Relaxed point defects in Sc2Mo3O12 (R-3c)

Each is one defect in a periodic cell, named by the atoms that it adds and removes. Nearby atoms may have rearranged, and its site needn't be the most stable one. Unless it was free, the lattice is the bulk crystal's, which may come from another functional.

One interstitial H atom (HMo12O48Sc8, atomic moments summing to 0.8 μB), loosely relaxed in r2SCAN:
69
Lattice="-9.5514 0 0 -4.7757 -8.2718 0 -4.7757 -2.7573 16.4733" pbc="T T T"
O -8.38 -6.8 0.646
O -8.99 -3.911 0.647
Sc -4.733 -2.821 0.639
O -11.116 -5.896 0.705
O -3.698 -4.142 1.717
O -4.163 -1.134 1.749
H -4.911 -6.353 1.831
O -6.494 -3.048 1.764
Mo -8.22 -3.182 2.048
Mo -8.245 -7.826 2.066
Mo -12.111 -5.507 2.102
O -13.645 -6.748 2.201
O -8.916 -1.581 2.339
O -6.528 -7.976 2.463
O -9.102 -7.082 3.414
O -8.492 -4.214 3.451
Sc -14.337 -8.312 3.551
O -11.301 -5.148 3.632
O -12.564 -8.494 4.647
Sc -9.557 -5.499 4.742
O -5.286 -6.717 4.84
O -10.593 -1.318 4.814
O -7.817 -5.799 5.838
O -10.588 -6.861 5.938
O -10.137 -3.917 5.961
Mo -11.632 -8.258 6.134
Mo -6.103 -5.964 6.203
Mo -10.877 -2.346 6.221
O -5.386 -4.384 6.5
O -3.059 -2.502 6.485
O -5.884 -1.418 6.463
O -12.725 -7.973 7.481
O -5.914 -6.989 7.619
Sc -4.777 -2.749 7.629
O -10.124 -1.612 7.625
O -8.988 -9.42 8.885
Sc -14.318 -8.267 8.856
O -13.205 -4.011 8.904
O -6.422 -3.083 8.897
O -13.201 -9.601 9.985
O -16.018 -8.555 10.003
O -13.667 -6.648 9.964
Mo -8.198 -8.715 10.293
Mo -12.958 -5.067 10.289
Mo -7.436 -2.754 10.298
O -8.903 -7.133 10.607
O -11.232 -5.231 10.584
O -8.455 -4.155 10.608
O -8.442 -9.764 11.682
O -13.742 -4.369 11.698
O -6.412 -2.449 11.693
Sc -9.533 -5.515 11.753
O -10.64 -6.803 13.002
O -7.878 -5.844 13.015
O -10.095 -3.933 13.024
Sc -4.753 -2.775 12.971
O -10.167 -9.428 14.099
O -5.843 -4.121 14.108
O -12.608 -3.05 14.127
Mo -10.888 -7.848 14.396
Mo -6.862 -5.526 14.417
Mo -10.879 -3.226 14.433
O -14.933 -9.92 14.748
O -12.617 -8.016 14.686
O -15.421 -6.946 14.738
O -10.122 -7.142 15.809
O -7.884 -5.196 15.804
O -10.645 -4.276 15.817
Sc -14.305 -8.29 15.855

One interstitial H atom (HMo24O96Sc16, charge +1), loosely relaxed in r2SCAN:
137
Lattice="-9.5514 -5.5145 8.2366 0 11.029 8.2366 -9.5514 5.5145 -8.2366" pbc="T T T"
H -9.66 6.968 -6.566
O -8.788 6.902 -6.116
Sc -9.588 5.408 -4.623
O -7.828 5.275 -3.537
O -10.061 7.097 -3.464
O -10.675 4.187 -3.444
O -12.578 7.999 -2.381
O -10.135 1.589 -2.331
O -5.831 6.943 -2.307
Mo -6.857 5.533 -2.077
Mo -10.858 7.827 -2.064
Mo -10.873 3.146 -2.024
O -5.87 4.109 -1.781
O -10.143 9.403 -1.758
O -14.981 1.154 -1.717
O -12.597 2.968 -1.732
O -7.909 5.812 -0.702
O -10.643 6.788 -0.659
Sc -14.305 2.766 -0.631
Sc -4.768 2.772 -0.625
O -10.098 3.89 -0.643
Sc -9.542 11.036 -0.607
O -6.42 2.448 0.648
O -13.792 4.381 0.625
Sc -9.546 5.515 0.632
O -13.26 1.491 0.687
O -3.672 1.484 0.658
O -16.021 2.533 0.693
O -4.22 4.368 0.653
O -8.429 9.747 0.651
O -11.191 10.711 0.665
O -8.982 12.627 0.67
O -1.685 5.23 1.73
O -8.901 7.121 1.747
O -13.706 -1.138 1.765
O -4.056 -1.138 1.763
O -8.437 4.179 1.758
O -17.917 4.287 1.819
O -11.275 5.222 1.752
O -13.209 12.452 1.759
O -6.475 13.506 1.751
Mo -17.068 2.804 2.041
Mo -13.009 5.083 2.036
Mo -3.418 5.081 2.047
Mo -8.187 8.706 2.047
Mo -12.996 0.44 2.076
Mo -3.387 0.458 2.052
Mo -7.433 2.76 2.052
Mo -12.207 11.037 2.064
Mo -8.197 13.351 2.064
O -1.627 0.361 2.323
O -8.45 1.353 2.345
O -11.268 0.284 2.38
O -13.707 6.663 2.354
O -4.132 6.655 2.364
O -6.461 8.555 2.351
O -13.222 9.63 2.363
O -8.916 14.94 2.374
O -13.313 4.029 3.416
O -3.652 4.035 3.441
O -8.975 9.422 3.448
Sc -9.533 0.017 3.502
O -13.788 1.152 3.481
O -4.172 1.154 3.459
O -16.128 2.876 3.49
O -6.412 3.057 3.453
Sc -14.311 8.295 3.51
Sc -4.753 8.284 3.511
O -11.188 11.348 3.467
O -8.43 12.314 3.463
Sc -4.754 2.774 4.728
Sc -9.521 10.998 4.719
O -10.598 -1.233 4.847
O -7.86 -0.277 4.769
O -10.085 1.642 4.757
Sc -14.3 2.75 4.752
O -15.428 7.012 4.772
O -5.863 7.004 4.775
O -12.654 7.962 4.772
O -3.094 7.965 4.774
O -14.867 9.884 4.792
O -5.306 9.874 4.785
O -14.971 4.375 5.824
O -10.148 -3.881 5.882
O -5.824 1.415 5.885
O -12.598 2.526 5.851
O -5.375 4.385 5.864
O -10.619 9.679 5.875
O -1.065 9.689 5.876
O -17.392 10.741 5.884
O -7.816 10.748 5.874
Mo -10.841 -2.301 6.222
Mo -6.848 0.014 6.174
Mo -10.868 2.356 6.153
Mo -15.662 5.965 6.164
Mo -6.094 5.966 6.175
Mo -11.64 8.276 6.175
Mo -2.077 8.278 6.174
Mo -15.667 10.589 6.19
Mo -6.088 10.603 6.18
O -12.57 -2.457 6.517
O -5.859 -1.416 6.474
O -10.146 3.921 6.469
O -17.385 5.811 6.479
O -7.82 5.803 6.482
O -10.641 6.859 6.485
O -1.081 6.859 6.483
O -5.378 12.191 6.466
O -7.878 0.33 7.569
O -10.65 1.299 7.551
Sc -9.525 5.544 7.636
O -14.864 6.67 7.564
O -5.315 6.692 7.576
O -12.661 8.602 7.57
O -3.097 8.599 7.57
O -15.431 9.549 7.587
O -5.847 9.577 7.589
O -10.04 -1.639 7.655
Sc -9.565 0.079 8.803
Sc -14.307 8.264 8.84
Sc -4.748 8.278 8.844
O -8.427 4.245 8.89
O -11.182 5.203 8.903
O -8.971 7.128 8.904
O -8.922 1.631 9.99
O -13.215 6.933 9.988
O -6.466 8.03 9.992
Mo -8.194 3.211 10.292
Mo -12.209 5.52 10.296
Mo -8.19 7.85 10.305
O -6.47 3.049 10.598
O -13.217 4.108 10.592
O -8.929 9.419 10.619
O -8.98 3.934 11.688
O -11.201 5.84 11.702
O -8.42 6.802 11.698
Sc -9.541 5.52 12.955

One interstitial H atom (HMo24O96Sc16, charge -1), relaxed in r2SCAN:
137
Lattice="-9.5514 -5.5145 8.2366 0 11.029 8.2366 -9.5514 5.5145 -8.2366" pbc="T T T"
Sc -9.556 5.559 -4.737
O -10.707 4.293 -3.475
O -7.908 5.202 -3.47
O -10.106 7.156 -3.467
O -10.27 1.665 -2.408
O -12.625 8.014 -2.367
Mo -10.989 3.252 -2.077
Mo -6.885 5.544 -2.082
Mo -10.895 7.882 -2.072
O -12.71 3.124 -1.809
O -5.883 4.132 -1.752
O -10.199 9.477 -1.788
O -15.381 4.039 -1.705
O -10.186 3.986 -0.682
O -7.901 5.88 -0.685
O -10.637 6.864 -0.664
Sc -4.804 2.784 -0.601
Sc -9.538 11.06 -0.612
Sc -14.264 2.578 -0.36
O -12.52 1.746 0.506
O -16.258 2.754 0.517
O -3.69 1.48 0.643
Sc -9.574 5.528 0.589
O -11.216 10.74 0.647
O -6.45 2.432 0.674
O -4.249 4.364 0.669
O -8.473 9.75 0.651
O -8.957 12.643 0.667
O -13.813 4.295 0.8
H -14.622 1.153 1.043
O -8.475 4.179 1.737
O -11.281 5.332 1.743
O -13.24 12.472 1.743
O -4.148 -1.134 1.759
Mo -12.957 0.631 1.843
O -1.754 5.263 1.767
O -8.942 7.142 1.772
O -6.471 13.596 1.79
Mo -3.439 0.453 2.048
Mo -12.248 11.047 2.037
Mo -7.475 2.762 2.067
Mo -17.074 2.86 2.051
Mo -12.995 5.129 2.107
Mo -3.471 5.083 2.079
Mo -8.239 8.727 2.067
Mo -8.198 13.383 2.072
O -1.709 0.313 2.336
O -13.758 6.706 2.322
O -13.276 9.644 2.307
O -11.284 0.266 2.442
O -17.998 1.378 2.364
O -8.475 1.353 2.376
O -4.187 6.668 2.388
O -6.509 8.57 2.378
O -8.953 14.943 2.371
O -13.677 1.36 3.297
O -4.224 1.173 3.445
O -15.921 3.156 3.357
O -11.241 11.341 3.448
Sc -9.601 0.018 3.529
O -6.46 3.074 3.473
O -3.705 4.033 3.468
Sc -14.347 8.299 3.493
Sc -4.792 8.299 3.508
O -9.03 9.462 3.454
O -8.442 12.333 3.464
O -13.16 4.197 3.586
Sc -14.309 2.781 4.654
O -12.641 7.987 4.697
O -14.869 9.912 4.749
Sc -9.593 11.084 4.737
O -10.647 -1.264 4.845
O -7.887 -0.387 4.826
O -10.071 1.626 4.819
Sc -4.819 2.716 4.758
O -15.403 7.031 4.806
O -5.882 6.999 4.785
O -3.117 7.992 4.772
O -5.357 9.889 4.79
O -15.429 1.43 5.799
O -10.179 -3.89 5.899
O -5.84 1.336 5.889
O -12.635 2.436 5.869
O -14.95 4.392 5.865
O -5.406 4.373 5.881
O -10.663 9.72 5.873
O -1.098 9.717 5.895
O -7.877 10.772 5.878
Mo -11.637 8.272 6.114
Mo -10.901 -2.316 6.225
Mo -6.846 -0.098 6.22
Mo -10.912 2.317 6.2
Mo -15.651 5.97 6.194
Mo -6.12 5.955 6.182
Mo -2.109 8.305 6.181
Mo -15.666 10.586 6.166
Mo -6.149 10.618 6.182
O -10.597 6.874 6.388
O -12.634 -2.483 6.502
O -10.25 3.918 6.535
O -17.385 5.807 6.488
O -7.844 5.786 6.494
O -1.098 6.9 6.499
O -5.44 12.203 6.471
O -14.903 12.115 6.56
O -12.677 8.501 7.504
O -15.487 9.476 7.516
O -10.138 -1.62 7.648
O -7.878 0.214 7.635
O -10.667 1.276 7.596
Sc -9.583 5.548 7.622
O -14.88 6.666 7.61
O -5.336 6.687 7.578
O -3.138 8.62 7.571
O -5.904 9.584 7.587
Sc -14.313 8.346 8.844
Sc -4.797 8.295 8.846
Sc -9.548 -0.001 8.868
O -8.487 4.272 8.906
O -11.251 5.291 8.892
O -9.01 7.151 8.877
O -13.583 10.025 9.718
O -8.958 1.653 9.987
O -13.267 6.989 10.043
O -6.497 8.01 9.993
O -8.624 -1.276 10.201
Mo -8.245 3.227 10.3
Mo -12.263 5.57 10.305
Mo -8.229 7.854 10.29
O -6.518 3.065 10.604
O -13.27 4.147 10.589
O -8.94 9.425 10.614
O -9.035 3.932 11.705
O -11.233 5.855 11.703
O -8.477 6.8 11.676
Sc -9.564 5.544 12.969
O -7.835 5.287 14.076
